Relaxed structures from a DFT study of an N vacancy near the interface of Si3N4 on Si(111)

They can include metastable forms and reference structures, such as a clean host or a free molecule. Learned potentials proposed many of the starting structures, and made any amorphous part.

A periodic cell (H50N165Si344, charge +1), relaxed in HSE06:
559
Lattice="11.5491 13.3358 0 -11.5491 13.3358 0 -0.9832 0.6514 26.3475" pbc="T T T"
Si -4.113 6.496 0.45
Si 1.604 3.383 0.51
Si -0.408 6.673 0.464
Si 1.613 16.725 0.489
Si -4.092 19.845 0.543
Si -0.385 20.022 0.503
Si 3.609 6.918 0.567
Si 3.626 20.263 0.567
Si 1.764 23.531 0.629
Si -5.859 10.211 0.701
Si 1.778 10.17 0.654
Si 5.686 10.17 0.666
Si -0.327 13.649 0.723
Si 11.216 13.641 0.732
Si 5.284 16.926 0.7
Si -6.266 16.951 0.728
Si -8.055 13.528 0.762
Si 3.489 13.513 0.766
Si -2.228 10.234 0.921
Si -2.232 23.564 0.925
Si -2.2 3.372 0.977
Si -2.197 16.725 0.988
Si 7.483 13.502 1.144
Si 1.643 5.682 1.188
Si -4.065 13.528 1.15
Si 1.664 19.022 1.196
Si -0.235 8.989 1.26
Si -0.231 22.341 1.264
Si -4.073 8.849 1.38
Si 7.477 8.854 1.41
Si -7.872 9.114 1.43
Si 3.685 9.094 1.449
Si -9.971 12.402 1.488
Si -6.082 12.406 1.546
Si 1.572 12.39 1.484
Si 5.466 12.375 1.512
Si 5.452 19.09 1.523
Si -2.22 5.651 1.585
Si -8.058 15.722 1.572
Si 3.49 15.713 1.561
Si -4.28 15.822 1.606
Si 7.269 15.8 1.597
Si -2.192 18.994 1.635
Si -6.104 19.108 1.556
Si -0.226 2.404 1.72
Si -0.218 15.748 1.709
Si -2.118 12.424 1.789
Si 9.431 12.414 1.801
Si 1.673 5.689 3.672
Si -0.222 9.011 3.714
Si 1.685 19.029 3.676
Si -0.214 22.358 3.716
Si -4.093 8.983 3.784
Si 7.451 8.985 3.804
Si -7.908 9.066 3.798
Si 3.64 9.052 3.811
Si -2.192 5.708 3.926
Si -9.911 12.403 3.862
Si -6.058 12.416 3.887
Si 1.634 12.393 3.856
Si 5.488 12.397 3.861
Si -7.988 15.727 3.918
Si 3.562 15.724 3.906
Si -4.155 15.764 3.944
Si 7.394 15.754 3.936
Si -6.038 19.088 3.912
Si 5.522 19.084 3.885
Si -0.243 2.382 4.029
Si -0.237 15.722 4.02
Si -2.178 19.046 3.961
Si -2.117 12.395 4.07
Si 9.431 12.391 4.081
Si 1.697 7.905 4.534
Si 1.706 21.25 4.533
Si 3.569 4.62 4.646
Si -2.145 7.947 4.617
Si -7.97 11.28 4.61
Si -4.118 11.252 4.592
Si 3.577 11.271 4.603
Si 7.426 11.25 4.599
Si 3.581 17.955 4.633
Si -2.138 21.293 4.619
Si -0.226 4.629 4.657
Si -6.019 7.96 4.662
Si 5.527 7.961 4.686
Si -0.212 11.209 4.677
Si -9.873 14.598 4.748
Si -6.056 14.63 4.71
Si -2.21 14.645 4.74
Si 1.677 14.592 4.735
Si 5.492 14.615 4.691
Si -4.123 17.966 4.723
Si -0.212 17.964 4.665
Si 7.426 17.959 4.712
Si -0.206 24.552 4.686
Si 9.336 14.64 4.751
Si 1.696 7.911 6.929
Si 3.595 11.277 6.949
Si 1.706 21.257 6.93
Si -0.251 4.61 7.026
Si -2.163 7.941 6.985
Si -6.023 7.96 7.016
Si 5.517 7.962 7.035
Si -7.949 11.287 6.954
Si -4.128 11.285 6.967
Si -0.23 11.272 7.016
Si 7.415 11.284 6.971
Si 5.517 14.623 7.046
Si -7.96 17.937 7.035
Si -0.243 17.946 7.027
Si 3.599 17.939 7.018
Si -2.157 21.288 6.98
Si -0.226 24.614 7.026
Si -4.099 4.617 7.057
Si -9.868 14.615 7.095
Si -6.032 14.631 7.061
Si -2.206 14.625 7.087
Si 1.683 14.609 7.08
Si 9.343 14.622 7.099
Si -4.102 17.957 7.064
Si 1.695 10.146 7.711
Si -2.19 10.178 7.707
Si -2.191 23.521 7.708
Si 1.703 23.495 7.721
Si -4.104 6.843 7.791
Si -0.226 6.828 7.767
Si 3.606 6.814 7.804
Si -6.039 10.192 7.786
Si 5.503 10.192 7.798
Si -11.804 13.519 7.849
Si -7.933 13.482 7.806
Si -0.257 13.516 7.828
Si 3.616 13.473 7.79
Si 1.669 16.846 7.846
Si -4.099 20.189 7.777
Si -0.221 20.169 7.751
Si 3.619 20.151 7.791
Si -2.182 3.5 7.872
Si 1.658 3.514 7.866
Si -4.134 13.498 7.863
Si 7.411 13.492 7.864
Si -2.182 16.837 7.864
Si 5.54 16.847 7.857
Si -6.011 16.852 7.872
Si -2.192 10.184 10.03
Si 1.691 10.182 10.034
Si -2.191 23.527 10.03
Si 1.706 23.539 10.045
Si -4.122 6.83 10.143
Si -0.224 6.817 10.119
Si -6.04 10.192 10.146
Si -7.914 13.479 10.143
Si 3.635 13.467 10.124
Si -4.112 20.184 10.12
Si -0.215 20.162 10.097
Si 1.644 3.522 10.248
Si 3.625 6.792 10.174
Si 5.499 10.195 10.161
Si -11.797 13.56 10.222
Si -0.252 13.555 10.197
Si -2.198 16.815 10.241
Si 5.577 16.849 10.246
Si 1.66 16.855 10.219
Si 3.646 20.126 10.159
Si -2.199 3.477 10.252
Si -4.141 13.496 10.26
Si 7.405 13.486 10.258
Si -5.971 16.854 10.262
Si -0.247 9.081 10.714
Si -0.236 22.427 10.687
Si -7.973 9.033 10.819
Si 3.562 9.031 10.834
Si -4.093 9.069 10.833
Si 3.622 15.697 10.831
Si -2.181 19.08 10.848
Si -4.095 22.413 10.835
Si -2.183 5.736 10.882
Si -9.846 12.419 10.908
Si -2.17 12.375 10.875
Si 1.695 12.4 10.86
Si 9.381 12.376 10.885
Si -7.932 15.712 10.854
Si 1.693 5.755 11.036
Si 1.706 19.094 10.988
Si -0.278 2.443 11.146
Si -6.064 12.365 11.095
Si 5.477 12.367 11.107
Si -0.267 15.78 11.104
Si -5.977 19.085 11.074
Si 5.563 19.062 11.115
Si -4.093 15.693 11.189
Si 7.45 15.682 11.169
Si -0.284 9.086 13.002
Si -0.25 22.439 12.967
Si -8.047 9.06 13.128
Si 3.464 9.059 13.147
Si 3.619 15.693 13.128
Si -2.183 5.793 13.205
Si -4.142 9.081 13.152
Si 9.389 12.348 13.206
Si -2.173 12.356 13.197
Si 1.657 12.465 13.193
Si -7.924 15.72 13.158
Si -2.165 19.152 13.164
Si -4.133 22.435 13.155
Si -9.864 12.502 13.258
Si 1.779 5.801 13.437
Si 1.813 19.145 13.367
Si -6.138 12.3 13.523
Si 5.4 12.323 13.54
Si -0.285 15.903 13.535
Si -5.908 19.139 13.505
Si -0.316 2.567 13.594
Si 7.468 15.632 13.647
Si 5.618 19.071 13.57
Si -4.067 15.642 13.691
Si -2.148 21.398 13.838
Si -2.182 8.035 13.872
Si -0.209 11.266 13.88
Si -0.184 24.604 13.888
Si -6.101 8.1 14.003
Si 5.44 8.149 14.006
Si -4.09 11.249 14.012
Si 7.456 11.261 14.012
Si 1.68 14.709 14.017
Si 1.563 21.409 14.025
Si 1.521 8.069 14.08
Si 3.372 11.145 14.148
Si -9.866 14.778 14.09
Si 3.668 17.813 14.095
Si -7.817 17.879 14.068
Si -0.215 18.364 14.144
Si -0.254 5.021 14.244
Si -8.15 11.132 14.161
Si -2.005 14.406 14.301
Si 9.519 14.379 14.335
Si -6.228 14.51 14.334
Si 5.323 14.547 14.342
Si -3.895 18.025 14.323
Si -3.892 4.63 14.361
H -3.918 11.077 15.489
H 7.63 11.059 15.48
N -1.791 21.565 15.54
N -1.882 8.197 15.592
N -6.139 8.738 15.615
N 5.362 8.77 15.626
N 0.115 11.232 15.623
N 0.148 24.542 15.626
N 1.962 14.785 15.727
N 3.549 17.202 15.695
N -7.719 17.321 15.716
N 1.103 21.771 15.742
N 1.017 8.435 15.8
N -8.526 10.477 15.8
N 2.958 10.499 15.79
N -9.57 15.016 15.802
H 7.151 15.362 15.817
H -4.943 15.895 15.818
N -0.494 19.193 15.752
N -0.546 5.839 15.868
N 9.797 13.534 15.887
N -1.694 13.601 15.871
H -2.097 22.449 15.932
H -2.188 9.089 15.965
N -3.419 4.716 16.052
N -6.797 14.496 16.063
N 4.785 14.549 16.07
N -3.46 18.246 16.051
H -5.375 8.413 16.201
H 6.193 8.596 16.184
Si -0.439 7.601 16.318
Si 1.297 10.122 16.312
Si 3.353 15.565 16.309
Si -8.081 15.67 16.301
Si -0.347 20.951 16.252
Si 1.355 23.444 16.3
H 1.56 14.091 16.357
H -10.01 14.371 16.463
Si -7.225 9.606 16.619
Si 4.239 9.621 16.613
H -0.42 16.381 16.565
Si -1.767 18.361 16.59
H -0.27 3.119 16.737
Si -1.815 4.948 16.705
Si -0.581 12.408 16.67
Si -0.625 25.679 16.677
N 7.195 15.471 16.828
N -4.793 15.906 16.823
N -1.344 16.705 16.821
N -1.23 3.341 16.963
Si 8.716 13.284 17.23
Si -2.764 13.379 17.211
N 7 12.913 17.319
N -4.5 13.117 17.279
Si 7.139 17.176 17.267
Si -4.375 17.459 17.318
Si 4.059 17.695 17.289
Si -7.496 17.88 17.315
Si 5.936 14.415 17.387
Si -5.664 14.536 17.407
H -3.225 21.084 17.404
H 2.943 7.778 17.453
H -3.363 7.881 17.541
N 5.67 17.855 17.51
H 3.274 20.99 17.492
H -8.047 12.439 17.565
H 3.506 12.386 17.601
H 2.058 18.796 17.65
N -1.937 25.136 17.648
H 1.971 5.436 17.652
N 3.489 8.578 17.74
N 5.16 10.548 17.721
N -6.321 10.624 17.667
N -1.875 11.957 17.705
N -10.952 13.044 17.739
N 0.657 13.061 17.734
N -5.839 18.479 17.738
N 3.69 21.869 17.783
N 3.265 16.188 17.894
N -8.052 16.337 17.887
N -0.721 8.149 18.043
N 0.95 10.422 18.012
Si -4.937 11.567 18.033
N 2.991 18.856 18.038
N -0.587 21.46 17.964
N 1.03 23.731 18.003
N 2.891 5.576 18.054
Si 6.604 11.394 18.116
N -1.836 19.109 18.114
N -1.992 5.79 18.2
H 0.368 13.931 18.169
H -11.364 13.814 18.262
Si -1.926 16.121 18.313
Si -2.141 20.746 18.339
Si -1.896 2.61 18.359
Si -2.281 7.422 18.407
N -2.248 14.463 18.425
N -3.707 10.408 18.537
N 3.205 12.146 18.538
N -8.338 12.191 18.504
N 9.354 14.268 18.487
N -3.775 23.516 18.591
N -3.359 3.54 18.659
Si -10.005 11.936 18.698
Si 1.539 11.933 18.724
N -3.419 17.051 18.694
H -1.269 18.7 18.844
N -5.539 21.285 18.943
H -1.62 5.326 19.02
Si 0.058 9.349 19.023
N 5.123 14.715 19.013
Si -5.468 19.622 18.956
Si 0.131 22.651 19.005
N -6.439 14.787 19.052
Si -2.361 24.397 19.111
Si 4.342 8.414 19.197
Si 4.428 11.144 19.223
Si -7.1 11.188 19.172
Si -2.316 11.246 19.167
H 0.148 16.869 19.172
H 0.135 3.386 19.269
Si -7.108 8.402 19.302
N -5.417 8.123 19.376
N -0.635 16.295 19.449
N -0.604 2.75 19.53
N -5.667 12.113 19.472
Si -7.735 15.95 19.496
Si 3.769 15.866 19.456
N 5.894 11.977 19.576
H 7.291 14.288 19.562
H -4.267 14.448 19.559
Si -4.211 22.213 19.642
Si -4.205 9.269 19.67
Si 3.104 18.911 19.748
Si 3.01 5.58 19.78
N -2.918 21.095 19.793
H -9.757 14.876 19.941
H 1.646 15.05 19.93
N -3.077 7.789 19.996
N -1.219 10.165 20.009
Si 8.645 13.855 19.989
Si -2.908 14.053 19.952
N -1.168 23.439 19.965
N 3.69 7.127 20.096
N 3.721 20.471 20.143
Si -3.758 4.13 20.179
Si 5.59 13.549 20.181
Si -5.994 13.598 20.197
N -4.912 5.4 20.314
N 1.167 8.992 20.323
N -7.42 9.844 20.257
N 4.135 9.756 20.263
N 8.491 12.16 20.273
N -2.966 12.374 20.336
N 4.08 17.482 20.269
N -7.451 17.576 20.287
Si -3.747 17.637 20.257
N 1.21 22.335 20.342
N -10.048 11.978 20.435
N -4.944 18.919 20.356
Si -4.722 7.012 20.475
N 1.489 11.937 20.457
N 2.443 15.306 20.504
N -9.081 15.413 20.477
N 1.554 19.436 20.547
N 1.502 6.092 20.553
H -2.529 20.975 20.719
Si 2.161 7.682 20.814
H -2.476 7.897 20.819
Si 2.22 21.025 20.836
N -2.258 4.449 20.937
Si -1.188 16.546 21.04
N -2.246 17.94 20.962
Si -1.209 3.047 21.091
N -2.424 15.221 21.14
N -4.345 9.948 21.209
N 4.332 12.946 21.237
N 9.124 15.043 21.181
N 6.766 16.535 21.228
Si 5.517 17.726 21.227
N -4.492 22.832 21.21
N -7.177 12.917 21.281
N -4.764 16.714 21.311
Si -6.032 17.877 21.302
Si 1.367 10.453 21.373
Si 1.32 23.83 21.358
Si 7.567 11.225 21.584
Si -8.798 12.516 21.626
Si 2.755 12.483 21.619
N 6.526 13.951 21.606
N -5.045 14.097 21.577
Si -3.791 11.545 21.724
Si -1.376 23.321 21.733
N 0.368 3.876 21.812
Si -1.331 10.083 21.787
N 0.348 17.249 21.793
Si 0.646 5.541 21.929
Si 0.713 18.902 21.931
Si 3.763 9.557 22.031
Si -7.799 9.683 22.025
Si 7.576 15.24 21.981
Si -3.964 15.364 21.99
N -5.036 7.359 22.149
Si 2.075 15.269 22.216
Si -9.495 15.38 22.202
N -8.857 10.946 22.345
N 2.773 10.885 22.313
N 2.662 8.216 22.356
N 2.743 21.614 22.376
Si -2.137 5.006 22.511
N -0.859 6.174 22.523
Si -4.964 8.988 22.536
N 0.158 10.397 22.52
N 0.085 23.756 22.485
N -2.573 24.315 22.481
N -2.411 11.155 22.599
Si 5.454 13.045 22.553
Si -6.063 13.172 22.581
Si -2.117 18.436 22.558
N -0.772 19.509 22.6
N -9.11 13.748 22.718
Si -5.001 21.901 22.657
N -1.946 8.679 22.75
N 6.377 11.668 22.847
N 2.403 13.64 22.777
N -1.929 21.929 22.759
N 5.195 18.294 22.874
N -6.363 18.463 22.916
N -6.472 9.61 23.04
N -4.988 11.941 22.997
N 5.022 9.275 23.093
H 2.686 18.887 23.087
H 2.563 5.427 23.171
N -10.957 15.249 23.206
N 0.592 15.252 23.187
N -1.613 3.547 23.349
N -3.495 5.5 23.313
N 1.653 5.856 23.309
N 3.345 15.981 23.252
N -8.224 16.101 23.251
N -3.485 18.991 23.328
N 1.752 19.239 23.286
Si -5.095 6.101 23.387
N -1.622 16.952 23.374
Si 0.091 3.514 23.514
Si 0.086 16.857 23.486
Si -5.088 19.62 23.494
Si -1.086 7.452 23.653
N 7.791 15.207 23.676
N -3.74 15.251 23.675
Si -1.025 20.789 23.699
Si -2.699 23.142 23.741
Si 1.945 7.512 23.784
Si -2.646 9.908 23.783
Si 1.997 20.903 23.781
Si 5.892 10.47 23.995
N 4.961 13.818 24.012
N -6.599 13.945 24.013
Si 3.301 14.366 24.028
Si -8.26 14.463 24.008
Si 4.395 17.152 24.004
Si -7.152 17.258 24.022
N 0.403 8.179 24.139
N -4.271 9.55 24.062
Si -5.591 10.692 24.054
N -4.298 22.731 24.088
Si 0.181 9.914 24.183
N 0.449 21.561 24.152
Si 0.141 23.29 24.152
Si -2.439 2.632 24.575
Si 6.34 14.804 24.556
Si -5.201 14.896 24.563
Si -2.422 16.01 24.586
N -5.932 16.373 24.847
H 3.862 8.022 24.942
N -1.386 10.142 24.906
H -9.611 11.264 24.918
Si -10.973 15.036 24.91
Si 0.59 15.048 24.896
N 5.578 16.258 24.881
N -1.443 23.48 24.852
Si -3.199 5.686 24.999
H 2.025 11.149 24.966
Si -3.173 19.061 25.036
H 3.924 21.336 24.981
N -4.814 6.441 25.148
N -1.874 6.856 25.131
H 4.942 12.132 25.121
N 0.606 3.482 25.18
N 2.949 7.64 25.166
H -6.589 12.281 25.224
N 0.623 16.829 25.153
H 6.267 16.921 25.231
H -5.245 17.038 25.196
N -1.831 20.204 25.176
N 2.988 21.001 25.177
N 1.062 24.21 25.237
N -1.207 1.452 25.35
N 1.127 10.799 25.267
H -1.424 11.067 25.314
N 5.043 11.133 25.307
N -1.198 14.813 25.345
H 3.398 18.891 25.307
N -4.783 19.773 25.269
H -1.514 24.398 25.268
N -6.462 11.28 25.374
N -9.384 14.339 25.371
N 2.157 14.32 25.38
N 3.89 18.01 25.387
N -7.671 18.063 25.423
H -8.144 18.957 25.359
N -2.994 4.018 25.574
H 7.675 13.291 25.619
H -3.893 13.358 25.595
N -2.993 17.382 25.583
H 8.118 11.249 25.836
H -3.396 11.272 25.83
N -4.492 14.127 25.863
N 7.066 14.06 25.862
